Relaxed structures: I4/mcm Ir3Si(001) on Fm-3m Cu(100)

2 cells of Ir3Si(001) on 9 of Cu(100), with [1-10] along [011]; the film is strained by +2.4% and +2.4% in the plane and −2.1% along its normal. The learned potential PET-MAD placed the film on the substrate, for up to three pairs of terminations. DFT then relaxed up to 6 Å on each side of the interface, with the rest of the substrate held and the rest of the film rigid, and the same atoms of each slab alone.

The interface (63 Cu, 36 Ir and 12 Si atoms), relaxed in r2SCAN+rVV10:
111
Lattice="7.5718 0 0 0 7.5718 0 0 0 35.84" pbc="T T F"
Cu 0 2.523 6.724
Cu 2.524 2.523 6.724
Cu 5.048 2.523 6.724
Cu 0 5.047 6.724
Cu 2.524 5.047 6.724
Cu 5.048 5.047 6.724
Cu 0 7.57 6.724
Cu 2.524 7.57 6.724
Cu 5.048 7.57 6.724
Cu 1.261 1.261 8.442
Cu 3.785 1.261 8.442
Cu 6.309 1.261 8.442
Cu 1.261 3.784 8.442
Cu 3.785 3.784 8.442
Cu 6.309 3.784 8.442
Cu 1.261 6.308 8.442
Cu 3.785 6.308 8.442
Cu 6.309 6.308 8.442
Cu 0.001 0.001 10.22
Cu 2.525 0.001 10.22
Cu 5.048 0.001 10.22
Cu 0.001 2.525 10.22
Cu 2.525 2.525 10.22
Cu 5.048 2.525 10.22
Cu 0.001 5.049 10.22
Cu 2.525 5.049 10.22
Cu 5.048 5.049 10.22
Cu 1.262 1.262 11.973
Cu 3.786 1.262 11.973
Cu 6.31 1.262 11.973
Cu 1.262 3.786 11.973
Cu 3.786 3.786 11.973
Cu 6.31 3.786 11.973
Cu 1.262 6.31 11.973
Cu 3.786 6.31 11.973
Cu 6.31 6.31 11.973
Cu 5.063 0.019 13.747
Cu 2.543 2.51 13.747
Cu 7.554 2.539 13.747
Cu 5.034 5.029 13.747
Cu 0.02 0.014 13.751
Cu 5.049 2.524 13.784
Cu 2.505 5.033 13.75
Cu 7.558 5.067 13.751
Cu 2.539 7.552 13.75
Cu 1.317 1.256 15.451
Cu 1.209 3.793 15.451
Cu 3.78 6.256 15.45
Cu 6.317 6.364 15.452
Cu 3.884 1.191 15.581
Cu 6.382 1.359 15.582
Cu 3.716 3.689 15.581
Cu 6.215 3.857 15.582
Cu 1.262 6.309 15.613
Cu 2.455 2.22 17.297
Cu 0.076 2.827 17.299
Cu 4.744 5.121 17.297
Cu 5.351 7.5 17.299
Cu 0.248 0.293 17.362
Cu 2.278 4.755 17.364
Cu 7.28 5.294 17.363
Cu 2.817 7.324 17.363
Cu 5.051 2.525 17.558
Ir 1.737 0.661 19.46
Ir 4.498 0.664 19.49
Ir 6.913 1.975 19.491
Ir 3.188 3.079 19.486
Ir 0.791 4.393 19.463
Ir 5.603 4.39 19.488
Ir 3.184 5.84 19.463
Ir 6.916 6.786 19.46
Ir 1.264 6.315 21.35
Si 3.118 0.642 21.401
Si 6.944 0.594 21.401
Ir 1.267 2.528 21.376
Ir 5.049 2.529 21.397
Si 6.978 4.424 21.401
Si 3.162 4.454 21.401
Ir 5.053 6.314 21.376
Ir 0.768 0.634 23.329
Ir 5.551 0.637 23.329
Ir 3.159 2.031 23.333
Ir 6.945 3.028 23.328
Ir 1.765 4.426 23.328
Ir 4.554 4.423 23.331
Ir 6.947 5.816 23.331
Ir 3.156 6.815 23.326
Si 3.163 0.633 25.27
Si 6.945 0.64 25.268
Ir 1.264 2.531 25.275
Ir 5.053 2.531 25.282
Si 3.159 4.426 25.268
Si 6.949 4.419 25.27
Ir 1.267 6.317 25.282
Ir 5.05 6.317 25.275
Ir 1.733 0.64 27.208
Ir 4.592 0.636 27.205
Ir 6.946 2.067 27.209
Ir 3.159 2.995 27.205
Ir 0.806 4.422 27.205
Ir 5.519 4.426 27.208
Ir 3.16 5.853 27.209
Ir 6.945 6.781 27.205
Ir 1.271 2.533 29.131
Ir 5.049 2.527 29.129
Ir 1.263 6.312 29.129
Ir 5.056 6.319 29.131
Si 3.167 0.645 29.167
Si 6.947 0.636 29.168
Si 3.161 4.422 29.168
Si 6.952 4.431 29.167

The strained slab of I4/mcm Ir3Si(001) alone (36 Ir and 12 Si atoms), relaxed in r2SCAN+rVV10:
48
Lattice="7.5718 0 0 0 7.5718 0 0 0 23.04" pbc="T T F"
Ir 1.784 0.635 6.679
Ir 4.542 0.635 6.678
Ir 6.949 2.014 6.681
Ir 3.163 3.042 6.675
Ir 0.756 4.421 6.678
Ir 5.57 4.421 6.679
Ir 3.163 5.8 6.681
Ir 6.949 6.827 6.675
Si 3.165 0.641 8.555
Si 6.951 0.63 8.555
Ir 1.273 2.533 8.572
Ir 5.054 2.531 8.571
Si 3.165 4.416 8.555
Si 6.951 4.427 8.555
Ir 1.268 6.317 8.571
Ir 5.059 6.319 8.572
Ir 0.771 0.64 10.495
Ir 5.558 0.641 10.495
Ir 3.164 2.03 10.498
Ir 6.948 3.033 10.493
Ir 1.772 4.427 10.495
Ir 4.557 4.426 10.495
Ir 6.949 5.816 10.498
Ir 3.162 6.819 10.493
Si 3.168 0.636 12.444
Si 6.95 0.642 12.443
Ir 1.269 2.534 12.449
Si 3.164 4.428 12.443
Si 6.954 4.422 12.444
Ir 5.055 6.32 12.449
Ir 5.058 2.534 12.456
Ir 1.272 6.319 12.456
Ir 1.738 0.642 14.382
Ir 4.597 0.639 14.379
Ir 6.951 2.069 14.384
Ir 3.164 2.998 14.379
Ir 0.811 4.425 14.379
Ir 5.524 4.428 14.382
Ir 3.165 5.855 14.384
Ir 6.95 6.784 14.379
Si 3.172 0.648 16.341
Si 6.952 0.638 16.342
Ir 1.276 2.536 16.306
Ir 5.054 2.529 16.303
Si 3.166 4.424 16.342
Si 6.957 4.434 16.341
Ir 1.268 6.315 16.303
Ir 5.061 6.322 16.306

The interface (63 Cu, 36 Ir and 12 Si atoms), relaxed in r2SCAN+rVV10:
111
Lattice="7.5718 0 0 0 7.5718 0 0 0 35.84" pbc="T T F"
Cu 0 2.523 6.799
Cu 2.524 2.523 6.799
Cu 5.048 2.523 6.799
Cu 0 5.047 6.799
Cu 2.524 5.047 6.799
Cu 5.048 5.047 6.799
Cu 0 7.57 6.799
Cu 2.524 7.57 6.799
Cu 5.048 7.57 6.799
Cu 1.261 1.261 8.517
Cu 3.785 1.261 8.517
Cu 6.309 1.261 8.517
Cu 1.261 3.784 8.517
Cu 3.785 3.784 8.517
Cu 6.309 3.784 8.517
Cu 1.261 6.308 8.517
Cu 3.785 6.308 8.517
Cu 6.309 6.308 8.517
Cu 0.001 0.001 10.294
Cu 2.525 0.001 10.294
Cu 5.048 0.001 10.294
Cu 0.001 2.525 10.294
Cu 2.525 2.525 10.294
Cu 5.048 2.525 10.294
Cu 0.001 5.049 10.294
Cu 2.525 5.049 10.294
Cu 5.048 5.049 10.294
Cu 1.262 1.262 12.048
Cu 3.786 1.262 12.048
Cu 6.31 1.262 12.048
Cu 1.262 3.786 12.048
Cu 3.786 3.786 12.048
Cu 6.31 3.786 12.048
Cu 1.262 6.31 12.048
Cu 3.786 6.31 12.048
Cu 6.31 6.31 12.048
Cu 0.016 0.015 13.819
Cu 2.529 0.008 13.815
Cu 5.02 0.015 13.809
Cu 0.016 2.526 13.813
Cu 2.532 2.525 13.838
Cu 5.027 2.526 13.817
Cu 0.017 5.037 13.821
Cu 2.53 5.041 13.816
Cu 5.021 5.036 13.81
Cu 6.297 1.295 15.55
Cu 6.299 3.761 15.548
Cu 6.275 6.316 15.467
Cu 3.776 1.246 15.634
Cu 1.283 1.273 15.613
Cu 1.286 3.779 15.617
Cu 3.774 3.803 15.637
Cu 1.315 6.312 15.566
Cu 3.756 6.311 15.624
Cu 7.529 5.103 17.199
Cu 7.525 7.533 17.203
Cu 5.118 5.094 17.324
Cu 5.112 7.537 17.333
Cu 0.003 2.532 17.398
Cu 2.549 2.516 17.413
Cu 5.05 2.53 17.377
Cu 2.457 0.004 17.511
Cu 2.461 5.035 17.526
Si 6.607 6.331 19.182
Ir 0.466 0.885 19.431
Ir 4.081 1.018 19.375
Ir 4.122 4.065 19.384
Ir 0.43 4.186 19.432
Si 6.188 2.53 19.46
Si 2.998 6.328 19.484
Si 2.297 2.574 19.697
Ir 4.832 6.321 21.073
Ir 7.567 6.322 21.33
Ir 2.362 0.15 21.408
Ir 6.129 1.124 21.398
Ir 6.128 3.935 21.426
Ir 2.361 4.92 21.386
Ir 0.926 2.537 21.576
Ir 3.769 2.535 21.622
Ir 4.298 0.545 23.331
Ir 4.285 4.533 23.331
Si 6.111 6.322 23.299
Ir 0.459 0.585 23.351
Si 6.155 2.508 23.364
Ir 0.468 4.494 23.353
Si 2.377 6.307 23.352
Si 2.308 2.542 23.457
Ir 6.161 0.174 25.313
Ir 2.372 1.12 25.309
Ir 0.012 2.541 25.31
Ir 4.742 2.543 25.309
Ir 2.375 3.96 25.313
Ir 6.158 4.906 25.309
Ir 0.956 6.329 25.309
Ir 3.798 6.327 25.31
Ir 0.482 0.645 27.23
Ir 4.266 0.652 27.229
Si 2.398 2.535 27.217
Si 6.168 2.541 27.214
Ir 0.48 4.438 27.229
Ir 4.268 4.43 27.23
Si 2.382 6.327 27.214
Si 6.183 6.321 27.217
Ir 2.378 0.134 29.093
Ir 6.162 1.166 29.097
Ir 1.002 2.541 29.089
Ir 3.757 2.542 29.107
Ir 6.164 3.92 29.093
Ir 2.376 4.952 29.097
Ir 4.788 6.327 29.089
Ir 7.543 6.328 29.107

The strained slab of I4/mcm Ir3Si(001) alone (36 Ir and 12 Si atoms), relaxed in r2SCAN+rVV10:
48
Lattice="7.5718 0 0 0 7.5718 0 0 0 23.04" pbc="T T F"
Si 2.323 6.106 6.634
Ir 0.873 0.392 6.742
Si 2.16 2.417 6.714
Ir 3.947 0.308 6.792
Si 6.079 2.933 6.761
Ir 0.586 4.256 6.793
Ir 4.505 4.811 6.798
Si 6.106 6.644 6.849
Ir 6.183 1.156 8.424
Ir 3.815 2.563 8.454
Ir 2.429 4.892 8.679
Ir 0.048 6.301 8.703
Ir 1.028 2.491 8.814
Ir 2.404 0.092 8.918
Ir 6.215 3.957 8.855
Ir 4.806 6.359 8.927
Si 6.192 2.346 10.635
Si 2.598 2.539 10.63
Ir 0.445 0.659 10.659
Ir 4.311 0.743 10.659
Ir 4.254 4.387 10.659
Ir 0.537 4.451 10.673
Si 2.406 6.129 10.715
Si 6.36 6.341 10.714
Ir 6.169 0.202 12.625
Ir 2.38 1.147 12.622
Ir 0.02 2.568 12.623
Ir 4.75 2.571 12.621
Ir 2.383 3.988 12.625
Ir 6.166 4.933 12.622
Ir 0.964 6.357 12.621
Ir 3.806 6.354 12.623
Ir 0.49 0.672 14.543
Ir 4.274 0.68 14.542
Si 2.405 2.563 14.53
Si 6.175 2.568 14.526
Ir 0.488 4.466 14.542
Ir 4.276 4.458 14.543
Si 6.191 6.349 14.53
Si 2.389 6.354 14.526
Ir 2.386 0.161 16.406
Ir 6.169 1.193 16.409
Ir 1.01 2.569 16.401
Ir 3.765 2.569 16.419
Ir 6.172 3.947 16.406
Ir 2.383 4.979 16.409
Ir 4.796 6.355 16.401
Ir 7.551 6.355 16.419
